Relaxed surfaces of In2SnZnP4 (I-4)

Miller indices refer to the conventional cell with roughly a = 5.8 Å, c = 11.6 Å. A slab's termination, or an adsorbate's site, needn't be the most stable one. Unless it was free, the lattice is the bulk crystal's, which may come from another functional.

A (001) slab (12 In, 24 P, 6 Sn and 6 Zn atoms), relaxed in r2SCAN with the first 28 atoms held:
48
Lattice="8.1817 0 0 0 8.1817 0 0 0 31.6422" pbc="T T F"
P 6.114 0.104 11.558
P 6.159 3.987 11.558
P 2.023 4.195 11.558
P 2.068 8.078 11.558
In 2.045 2.045 12.937
Zn 6.136 2.045 12.937
Zn 2.045 6.136 12.937
In 6.136 6.136 12.937
P 8.078 2.023 14.317
P 4.195 2.068 14.317
P 3.987 6.114 14.317
P 0.104 6.159 14.317
Sn 0 0 15.821
In 4.091 0 15.821
In 0 4.091 15.821
Sn 4.091 4.091 15.821
P 2.023 0.104 17.326
P 2.068 3.987 17.326
P 6.114 4.195 17.326
P 6.159 8.078 17.326
Zn 2.045 2.045 18.705
In 6.136 2.045 18.705
In 2.045 6.136 18.705
Zn 6.136 6.136 18.705
P 3.987 2.023 20.084
P 0.104 2.068 20.084
P 8.078 6.114 20.084
P 4.195 6.159 20.084
In 6.136 2.045 8.253
Zn 6.136 6.136 8.321
P 0.163 6.086 8.426
P 3.928 6.186 8.426
P 3.773 1.991 8.5
P 0.318 2.099 8.5
In 4.056 4.159 10.027
In 0.035 8.114 10.027
Sn 0.026 4.155 10.053
Sn 4.064 8.117 10.053
Sn 0.115 4.176 21.598
In 4.03 4.166 21.612
In 0.061 8.107 21.612
Sn 3.976 8.097 21.598
P 6.2 4.22 23.091
P 2.046 5.023 23.136
P 2.045 7.25 23.136
P 6.073 8.053 23.091
Zn 6.136 2.045 23.416
In 6.136 6.136 25.163

A (100) slab (8 In, 16 P, 4 Sn and 4 Zn atoms), relaxed in r2SCAN:
32
Lattice="5.7853 0 0 0 11.5348 0 0 0 26.0891" pbc="T T F"
P 4.871 2.323 7.129
P 0.611 3.927 7.235
In 2.757 3.089 8.602
Sn 5.387 5.867 8.731
In 5.426 0.599 8.892
Zn 3.526 7.891 9.123
P 4.355 10.009 9.938
P 1.502 7.109 10.005
P 1.523 1.518 10.272
P 4.298 4.246 10.327
In 0.102 8.599 11.541
Zn 5.73 2.831 11.574
Sn 2.939 11.433 11.56
In 2.804 5.704 11.701
P 4.377 1.455 12.968
P 1.274 4.173 13.028
P 4.301 7.222 13.121
P 1.619 9.941 13.061
In 0.088 11.471 14.388
In 2.791 2.832 14.548
Sn 5.739 5.666 14.529
Zn 2.948 8.598 14.515
P 1.37 7.285 15.817
P 4.38 10.013 15.762
P 1.391 1.341 16.084
P 4.323 4.241 16.151
Zn 5.152 2.124 16.966
In 3.252 6.366 17.197
Sn 3.291 0.1 17.358
In 0.135 8.857 17.487
P 2.281 9.694 18.854
P 3.807 8.091 18.961

A (001) slab (6 In, 12 P, 3 Sn and 3 Zn atoms), relaxed in r2SCAN with the first 12 atoms held:
24
Lattice="5.7853 0 0 0 5.7853 0 0 0 30.263" pbc="T T F"
P 1.536 1.389 11.558
P 4.25 4.396 11.558
Zn 2.893 0 12.937
In 0 2.893 12.937
P 4.282 1.357 14.317
P 1.504 4.428 14.317
Sn 0 0 15.821
In 2.893 2.893 15.821
P 1.357 1.504 17.326
P 4.428 4.282 17.326
In 2.893 0 18.705
Zn 0 2.893 18.705
In 2.893 0 6.435
Zn 0 2.893 8.114
P 4.226 1.367 8.479
P 1.559 4.418 8.479
In 0 0 10.066
Sn 2.893 2.893 10.061
P 4.451 1.572 20.05
P 1.334 4.213 20.05
In 0 0 21.622
Sn 2.893 2.893 21.575
P 2.131 0.786 22.991
P 3.655 4.999 22.991

A (110) slab (6 In, 12 P, 3 Sn and 3 Zn atoms), relaxed in r2SCAN with the first 8 atoms held:
24
Lattice="7.0709 0 0 -2.3374 6.6734 0 0 0 24.6933" pbc="T T F"
Zn 3.535 0 11.283
P 3.534 2.382 11.261
In -1.169 3.337 11.283
P -1.05 5.888 11.306
P 2.336 5.894 13.225
Sn 0 0 13.329
In 2.367 3.337 13.329
P -0.057 2.52 13.432
P -1.302 5.809 6.938
P 3.56 2.637 7.101
In 3.177 0.193 7.596
Zn 5.626 3.619 7.658
In -2.304 6.641 9.101
P -0.013 2.533 9.17
Sn 2.378 3.344 9.166
P 2.352 5.852 9.379
P 3.694 2.544 15.443
Zn -1.095 3.303 15.44
P -1.16 5.697 15.375
In 1.197 6.663 15.38
In 6.786 0.222 17.016
Sn 2.076 3.516 17.038
P -0.152 2.66 17.619
P 2.206 5.909 17.681

A (102) slab (10 In, 20 P, 5 Sn and 5 Zn atoms), relaxed in r2SCAN with the first 8 atoms held:
40
Lattice="5.7853 0 0 0 16.3381 0 0 0 22.7014" pbc="T T F"
In 0 4.059 11.339
P 4.25 6.098 11.254
In 0 8.144 11.339
P 4.396 10.293 11.321
Zn 0 12.228 11.339
P 4.428 14.185 11.336
Sn 0 16.313 11.339
P 4.282 1.998 11.447
P 4.231 14.413 6.978
P 4.265 1.968 7.054
P 4.123 6.047 7.101
P 4.137 10.206 7.073
Sn 5.403 4.034 7.705
In 5.416 8.11 7.689
In 5.412 12.346 7.659
Zn 5.367 16.32 7.674
In 2.905 2.001 9.246
Zn 2.951 6.105 9.233
In 2.969 14.312 9.179
P 1.361 16.309 9.211
P 1.536 4.179 9.281
P 1.569 8.055 9.29
Sn 2.89 10.208 9.273
P 1.437 12.25 9.428
P 1.428 12.208 13.26
P 1.528 0.106 13.378
P 1.553 3.958 13.384
Sn 2.902 6.095 13.439
In 2.932 10.139 13.442
In 2.896 14.295 13.398
Zn 2.99 2.03 13.501
P 1.392 8.12 13.481
In 5.395 0.031 15.027
In 5.384 4.035 15.021
Zn 5.385 8.123 14.976
Sn 5.427 12.168 14.967
P 4.201 6.199 15.567
P 4.292 10.107 15.631
P 4.061 2.014 15.65
P 4.199 14.202 15.66

A (121) slab (10 In, 20 P, 5 Sn and 5 Zn atoms), relaxed in r2SCAN with the first 14 atoms held:
40
Lattice="7.0709 0 0 0.0293 10.8138 0 0 0 26.6722" pbc="T T F"
Zn 1.198 8.499 11.297
P 2.398 2.308 11.73
Sn 7.071 1.548 11.928
P 1.2 6.303 12.219
In 5.902 5.41 12.56
P 0.086 9.989 12.786
In 4.733 9.273 13.191
P 5.784 3.04 13.504
Zn 3.535 2.321 13.822
P 4.764 6.945 14.254
Sn 2.367 6.184 14.453
P 3.537 0.125 14.744
In 1.198 10.046 15.084
P 2.424 3.811 15.311
P 3.286 8.582 7.305
P 2.751 10.728 7.58
In 1.413 6.971 8.032
P 1.31 4.499 8.201
In 0.416 0.023 8.571
Zn 6.324 4.106 9.128
P 6.945 8.504 9.271
Sn 4.548 7.82 9.436
P 5.947 1.755 9.629
In 3.541 0.738 9.968
P 4.728 5.404 10.227
In 2.294 4.611 10.58
P 3.407 9.275 11.087
In 7.053 3.138 15.688
P 1.057 7.682 16.027
Zn 5.835 7.052 16.427
P 6.976 0.758 16.691
Sn 4.596 10.742 17.07
P 5.94 4.82 17.288
In 3.639 3.768 17.67
In 2.714 7.378 17.937
P 4.931 8.488 18.099
Zn 1.41 1.313 18.302
P 3.598 1.469 18.809
Sn 0.492 3.92 19.03
P 2.485 5.362 19.396

A (114) slab (10 In, 20 P, 5 Sn and 5 Zn atoms), relaxed in r2SCAN with the first 16 atoms held:
40
Lattice="8.1817 0 0 4.0909 10.0102 0 0 0 25.1215" pbc="T T F"
Sn 4.091 6.646 10.816
In 8.182 6.646 10.816
P 3.987 9.166 10.881
P 8.285 9.203 10.855
P 2.023 2.52 11.884
P 6.159 2.351 12.003
In 6.136 9.979 11.995
Zn 10.227 9.979 11.995
In 4.091 3.302 13.173
Sn 8.182 3.302 13.173
P 8.078 5.823 13.238
P 4.195 5.859 13.212
P 10.205 9.187 14.241
Zn 6.136 6.636 14.352
In 10.227 6.636 14.352
P 6.159 9.017 14.36
P 6.178 9.24 7.011
P 10.177 9.454 6.982
In 10.224 7.328 8.014
Zn 6.133 7.342 8.094
P 8.272 2.655 8.214
P 3.98 2.579 8.334
Sn 4.011 0.119 8.416
In 0.08 0.161 8.387
Zn 1.99 3.01 9.495
In 6.168 3.04 9.482
P 6.104 5.711 9.613
P 10.258 5.555 9.676
P 8.22 2.411 15.6
Sn 8.25 9.892 15.593
P 4.006 2.438 15.657
In 4.015 9.779 15.67
Zn 1.996 3.424 16.251
In 6.134 3.604 16.346
P 5.96 6.067 16.716
P 10.313 5.639 16.757
In 8.246 6.909 17.327
P 9.069 9.228 17.983
P 11.276 9.187 18.011
Sn 3.88 6.654 18.403

A (213) slab (10 In, 20 P, 5 Sn and 5 Zn atoms), relaxed in r2SCAN with the first 16 atoms held:
40
Lattice="7.0709 0 0 2.3667 12.7181 0 0 0 25.2612" pbc="T T F"
Zn 5.902 10.744 10.578
P 5.904 2.246 10.736
In 0 0 11.115
P 2.398 4.252 11.463
In 3.535 1.974 11.652
P 5.784 6.106 11.961
Sn 7.071 3.948 12.188
P 2.424 8.009 12.447
Zn 3.535 5.921 12.725
P 5.904 10.141 12.882
In 7.071 7.895 13.261
P 2.398 12.147 13.61
In 3.535 9.869 13.798
P 3.417 1.283 14.107
Sn 7.071 11.843 14.335
P 7.128 3.186 14.593
P 1.843 2.596 7.19
P 8.035 12.239 7.81
Zn 6.968 1.57 7.943
Sn 3.613 1.137 8.293
P 1.326 6.946 8.399
P 5.257 3.108 8.823
In 2.102 4.507 8.903
P 4.819 9.178 9.077
In 6.208 7.187 9.663
P 8.142 11.061 9.707
Sn 2.492 8.705 9.892
P 2.483 0.106 10.331
Zn 1.209 1.096 14.973
P 3.713 5.309 15.139
In 1.251 5.235 15.478
In 4.698 2.956 15.579
P 7.016 7.355 15.816
P 3.473 9.188 16.293
Zn 8.236 9.218 16.504
P 7.088 11.256 16.827
Sn 4.686 6.917 17.01
In 4.503 11.35 17.047
In 5.864 0.903 17.221
P 1.299 0.911 17.398

A (211) slab (10 In, 20 P, 5 Sn and 5 Zn atoms), relaxed in r2SCAN with the first 14 atoms held:
40
Lattice="7.0709 0 0 -0.0293 10.8138 0 0 0 26.6081" pbc="T T F"
P 2.281 2.336 11.17
Zn 3.506 8.492 11.588
P 1.258 9.228 11.864
Sn 2.337 4.63 12.219
P 7.011 5.312 12.61
In 1.169 0.767 12.85
P 5.871 1.643 13.232
In 7.042 7.719 13.481
P 4.618 8.513 13.694
Zn 5.873 3.856 14.113
P 3.625 4.592 14.389
Sn 4.675 10.807 14.744
P 2.307 0.676 15.135
In 3.506 6.945 15.375
P 2.127 3.811 7.283
Sn 4.164 2.57 7.754
P 0.915 0.073 7.898
In 3.299 10.674 8.235
P 6.893 7.021 8.461
In 2.027 5.853 8.704
Zn 1.138 2.236 8.971
P 6.004 3.117 9.353
Sn 0.085 9.244 9.625
P 4.727 9.911 10.128
In 5.92 5.501 10.293
P 3.516 6.29 10.692
In 4.732 1.546 11.004
P 1.175 7.9 15.615
In 2.366 3.069 16.112
P 7.045 3.98 16.23
Zn 1.176 9.962 16.759
P 5.953 0.066 16.984
Sn 0.162 6.327 17.263
In 5.435 2.559 17.559
P 4.817 6.902 17.584
In 4.213 9.305 18.089
P 3.249 3.196 18.511
Zn 3.229 5.525 18.578
P 1.894 9.191 18.97
P 1.519 7.01 19.292

A (123) slab (20 In, 40 P, 10 Sn and 10 Zn atoms), relaxed in r2SCAN with the first 30 atoms held:
80
Lattice="12.9364 0 0 2.5873 13.9032 0 0 0 25.0727" pbc="T T F"
P 3.246 0.616 10.781
P 4.539 7.568 10.781
Zn 12.936 6.004 10.926
Zn 14.23 12.955 10.926
P 1.835 4.505 11.169
P 3.129 11.456 11.169
In 10.349 2.889 11.463
In 11.643 9.84 11.463
P 12.278 1.221 11.679
P 13.572 8.172 11.679
In 9.055 6.726 12
In 10.349 13.677 12
P 11.101 5.214 12.224
P 12.395 12.166 12.224
Sn 6.468 3.611 12.536
Sn 7.762 10.563 12.536
P 8.42 2.061 12.927
P 9.714 9.012 12.927
Zn 3.881 0.496 13.073
Zn 5.175 7.448 13.073
P 7.01 5.949 13.316
P 8.303 12.901 13.316
In 2.587 4.333 13.61
In 3.881 11.285 13.61
P 4.516 2.665 13.825
P 5.81 9.617 13.825
In 12.936 1.219 14.146
In 14.23 8.17 14.146
P 3.34 6.658 14.37
P 4.633 13.61 14.37
P 4.07 11.842 7.425
P 2.737 10.092 7.646
Sn 8.909 0.902 7.701
Sn 10.605 7.674 7.699
In 2.699 13.9 7.816
P 1.024 2.341 7.898
P 1.836 6.899 8.031
In 11.976 3.908 8.2
In 13.323 10.909 8.169
P 12.745 6.277 8.616
P 13.381 13.342 8.692
P 11.087 9.969 8.923
P 9.681 3.091 8.963
Zn 9.361 11.508 9.219
Zn 7.948 4.615 9.258
P 8.654 6.819 9.408
P 9.792 13.787 9.457
In 3.495 5.547 9.569
In 5.335 1.509 9.733
In 6.702 8.324 9.779
In 5.093 12.206 9.796
P 5.786 3.963 9.962
P 7.263 10.779 10.014
Sn 2.538 9.05 10.093
Sn 1.314 2.197 10.414
Sn 12.822 12.094 14.696
Sn 11.485 5.245 14.787
P 13.494 3.582 14.959
P 14.822 10.531 14.984
Zn 9.082 2.181 15.182
Zn 10.284 8.543 15.261
P 10.861 0.494 15.492
P 12.319 7.431 15.653
In 9.043 12.703 15.747
In 7.935 5.862 15.844
P 9.779 4.145 16.227
In 6.699 9.58 16.28
P 7.231 1.188 16.394
In 5.243 2.811 16.351
P 11.119 11.279 16.367
Sn 4.462 6.69 16.597
Sn 5.756 13.638 16.594
Zn 1.759 2.854 16.677
Zn 3.076 9.791 16.707
P 8.625 8.096 16.796
In 11.699 13.673 17.334
P 5.963 4.981 17.425
P 7.215 11.875 17.393
P 3.314 1.827 17.889
P 4.662 8.782 17.865

A (116) slab (12 In, 24 P, 6 Sn and 6 Zn atoms), relaxed in r2SCAN with the first 16 atoms held:
48
Lattice="8.1817 0 0 0 13.5602 0 0 0 23.5408" pbc="T T F"
Zn 2.045 1.828 10.65
In 6.136 1.828 10.65
Sn 0 8.608 10.65
In 4.091 8.608 10.65
P 6.114 4.36 10.984
P 2.068 4.172 11.072
P 4.195 11.12 11.132
P 8.078 11.079 11.151
In 0 4.906 12.39
Sn 4.091 4.906 12.39
In 2.045 11.686 12.39
Zn 6.136 11.686 12.39
P 2.023 0.658 12.724
P 6.159 0.47 12.812
P 0.104 7.417 12.872
P 3.987 7.377 12.891
P 4.126 5.198 7.29
P 2.076 11.851 7.328
P 6.091 12.005 7.311
Sn 7.447 2.728 7.502
P 8.103 5.05 7.456
In 4.562 2.823 7.567
In 6.086 9.676 7.856
Zn 2.052 9.752 8
Zn 6.04 5.349 8.746
In 2.075 5.291 8.762
In 0.038 12.327 8.892
Sn 4.04 12.309 8.879
P 2.02 7.92 9.245
P 6.157 7.736 9.294
P 3.968 1.207 9.399
P 0.13 1.276 9.36
Sn 0.061 1.095 14.173
Zn 1.972 7.914 14.189
In 4.023 1.128 14.256
In 6.182 8.036 14.253
P 2.154 10.237 14.498
P 5.979 10.616 14.517
P 8.1 3.556 14.579
P 4.212 3.778 14.683
In 0.064 11.345 15.329
Zn 6.265 4.764 15.383
In 1.975 4.768 15.464
P 1.067 6.931 16.241
P 7.009 6.733 16.305
Sn 3.923 10.973 16.263
P 3.1 13.545 16.371
P 0.893 13.558 16.358

A (101) slab (12 In, 24 P, 6 Sn and 6 Zn atoms), relaxed in r2SCAN with the first 24 atoms held:
48
Lattice="7.0709 0 0 -2.3374 10.5582 0 0 0 30.5521" pbc="T T F"
Zn 3.535 4.755 11.747
Zn -1.169 10.034 11.747
P 0.057 1.497 12.341
P 2.424 6.776 12.341
In 4.704 1.061 13.039
In 0 6.34 13.039
P 3.537 3.267 13.606
P -1.167 8.546 13.606
In 1.169 2.646 14.332
In 3.535 7.925 14.332
P 0.031 4.804 15.087
P 2.398 10.083 15.087
Sn 4.704 4.231 15.625
Sn 0 9.51 15.625
P 1.05 1.016 16.295
P 3.417 6.295 16.295
Zn 5.873 0.537 16.918
Zn 1.169 5.816 16.918
P 4.761 2.558 17.513
P 0.057 7.837 17.513
In 2.337 2.122 18.211
In 4.704 7.401 18.211
P 1.17 4.328 18.778
P 3.537 9.607 18.778
P 0.406 10.251 7.533
P 1.016 8.223 8.179
P 6.052 2.263 8.338
In 0.435 0.231 8.36
In 3.701 1.584 9.204
In -0.845 7.108 9.512
P 2.532 3.821 9.766
P 4.63 8.968 10.016
Sn 0.211 3.161 10.37
Sn 2.215 8.501 10.475
P 5.85 5.186 11.093
P 3.397 0.013 11.224
In 5.91 3.687 19.523
In 1.182 8.928 19.461
P 2.306 0.521 20.27
P 4.657 5.844 20.26
Sn 6.92 0.158 20.833
Sn 2.398 4.731 20.975
Zn 3.744 1.88 21.379
P 1.021 7.039 21.381
P 5.928 2.298 21.725
Zn -1.302 7.265 21.703
In 2.831 8.167 22.484
P 4.978 9.143 22.89
